Relaxed surfaces of InAgSiSe4 (I-4)

Miller indices refer to the conventional cell with roughly a = 6.2 Å, c = 10.3 Å. A slab's termination, or an adsorbate's site, needn't be the most stable one. Unless it was free, the lattice is the bulk crystal's, which may come from another functional.

A (100) slab (4 Ag, 4 In, 16 Se and 4 Si atoms), relaxed in r2SCAN:
28
Lattice="6.1169 0 0 0 10.3204 0 0 0 26.453" pbc="T T F"
Se 4.723 8.969 6.999
Se 1.064 6.336 7.266
Si 5.877 7.804 8.419
Ag 3.323 9.887 8.915
In 2.547 5.859 9.241
Se 1.274 8.746 9.964
Se 1.665 3.588 10.179
Se 4.686 6.802 10.189
Se 4.492 1.478 10.271
Ag 0.026 5.091 11.588
Si 3.059 2.558 11.694
In 0.003 10.283 11.66
Se 1.654 1.41 13.082
Se 4.443 3.697 13.089
Se 1.405 6.57 13.371
Se 4.733 8.857 13.364
In 3.055 5.123 14.793
Si 0 7.718 14.759
Ag 3.032 10.251 14.865
Se 4.683 6.639 16.182
Se 4.489 1.642 16.264
Se 1.393 8.748 16.274
Se 1.785 3.586 16.489
In 0.511 0.699 17.212
Ag 5.853 4.727 17.538
Si 3.298 2.644 18.034
Se 1.995 1.176 19.187
Se 4.452 3.809 19.454

A (101) slab (3 Ag, 3 In, 12 Se and 3 Si atoms), relaxed in r2SCAN with the first 7 atoms held:
21
Lattice="6.1169 0 0 -3.0585 5.9985 0 0 0 28.4789" pbc="T T F"
Se 1.439 4.879 12.462
In 3.058 2.88 12.909
Se 1.655 0.77 13.541
Si 0 5.099 14.224
Se -1.439 3.448 14.877
Ag 0 1.32 15.54
Se 1.404 5.302 16.017
Se 4.006 1.932 6.999
Se 1.388 4.123 8.08
In 5.392 0.512 8.641
Si 2.767 2.463 8.799
Se 1.54 0.778 9.79
Ag 0.014 4.604 10.291
Se 4.291 2.664 10.515
Se 1.454 1.744 17.68
In 0.011 5.803 18.273
Se -1.335 3.613 18.612
Si 0.083 2.021 19.535
Se 4.753 0.331 20.149
Ag 2.79 3.923 20.19
Se 1.191 2.366 21.393

A (301) slab (6 Ag, 6 In, 24 Se and 6 Si atoms), relaxed in r2SCAN with the first 16 atoms held:
42
Lattice="6.1169 0 0 -3.0585 15.7798 0 0 0 27.6119" pbc="T T F"
Se -1.404 8.347 11.588
Se 1.62 11.316 11.954
In 3.058 4.47 12.288
Se -1.655 13.444 12.411
Si 0 7.001 12.789
Se 4.497 0.55 13.201
Ag 3.058 9.532 13.289
Se 1.655 2.692 13.588
Se 4.678 5.661 13.955
In 3.058 14.594 14.289
Se 1.404 7.789 14.411
Si 3.058 1.346 14.789
Se -1.62 10.675 15.201
Ag 0 3.877 15.289
Se 1.655 12.817 15.589
Se 1.62 0.006 15.955
Se 4.051 1.471 7.137
Se 1.575 4.104 7.357
Si 2.746 2.706 8.531
In 5.501 0.782 9.075
Se -1.923 11.802 9.131
Ag 0.246 4.652 9.455
Se 1.576 14.124 9.563
Se 1.586 1.409 10.117
Se 4.279 3.35 10.217
In -0.482 10.591 10.811
Si 2.967 12.791 10.774
Se 1.416 6.213 11.172
Ag -0.082 15.263 11.294
In -0.015 8.965 16.34
Se 4.451 2.138 16.425
Si 3.112 11.532 16.889
Ag -0.349 13.567 16.982
Se 1.418 5.214 17.066
Se -1.285 7.078 17.676
In 3.562 4.161 17.852
Se 1.602 10.153 17.965
Se -1.922 12.404 18.573
Ag 2.766 8.038 18.899
Si 0.238 5.86 19.005
Se 5.071 4.18 19.855
Se 1.439 6.684 20.605

A (211) slab (4 Ag, 4 In, 16 Se and 4 Si atoms), relaxed in r2SCAN with the first 10 atoms held:
28
Lattice="6.7332 0 0 -1.6024 10.8444 0 0 0 24.6288" pbc="T T F"
Se 5 3.154 10.957
Ag 5.131 9.119 11.166
Se 2.582 9.839 11.313
Si 4.543 5.217 11.827
Se 2.418 5.998 12.14
In 3.955 1.315 12.489
Se 1.438 1.877 12.9
Se -0.557 9.233 13.601
Ag 1.176 4.354 13.811
Se 5.361 5.074 13.957
Se 4.571 0.827 7.935
Se 1.143 3.993 8.209
Se 2.148 8.003 8.187
Ag 3.269 2.886 8.964
Se -0.403 10.322 9.009
In 0.084 1.811 9.151
Si 1.892 10.034 9.18
In 1.188 6.153 9.81
Se 5.366 6.615 10.219
Si 0.607 0.441 14.586
Se 5.173 1.231 14.752
In 5.22 7.407 15.174
Ag 1.874 10.346 15.756
Se 2.4 4.231 16.18
Se 2.956 8.053 16.275
Si 1.689 6.213 16.452
Se 1.311 0.508 16.641
Se -0.247 6.783 17.35
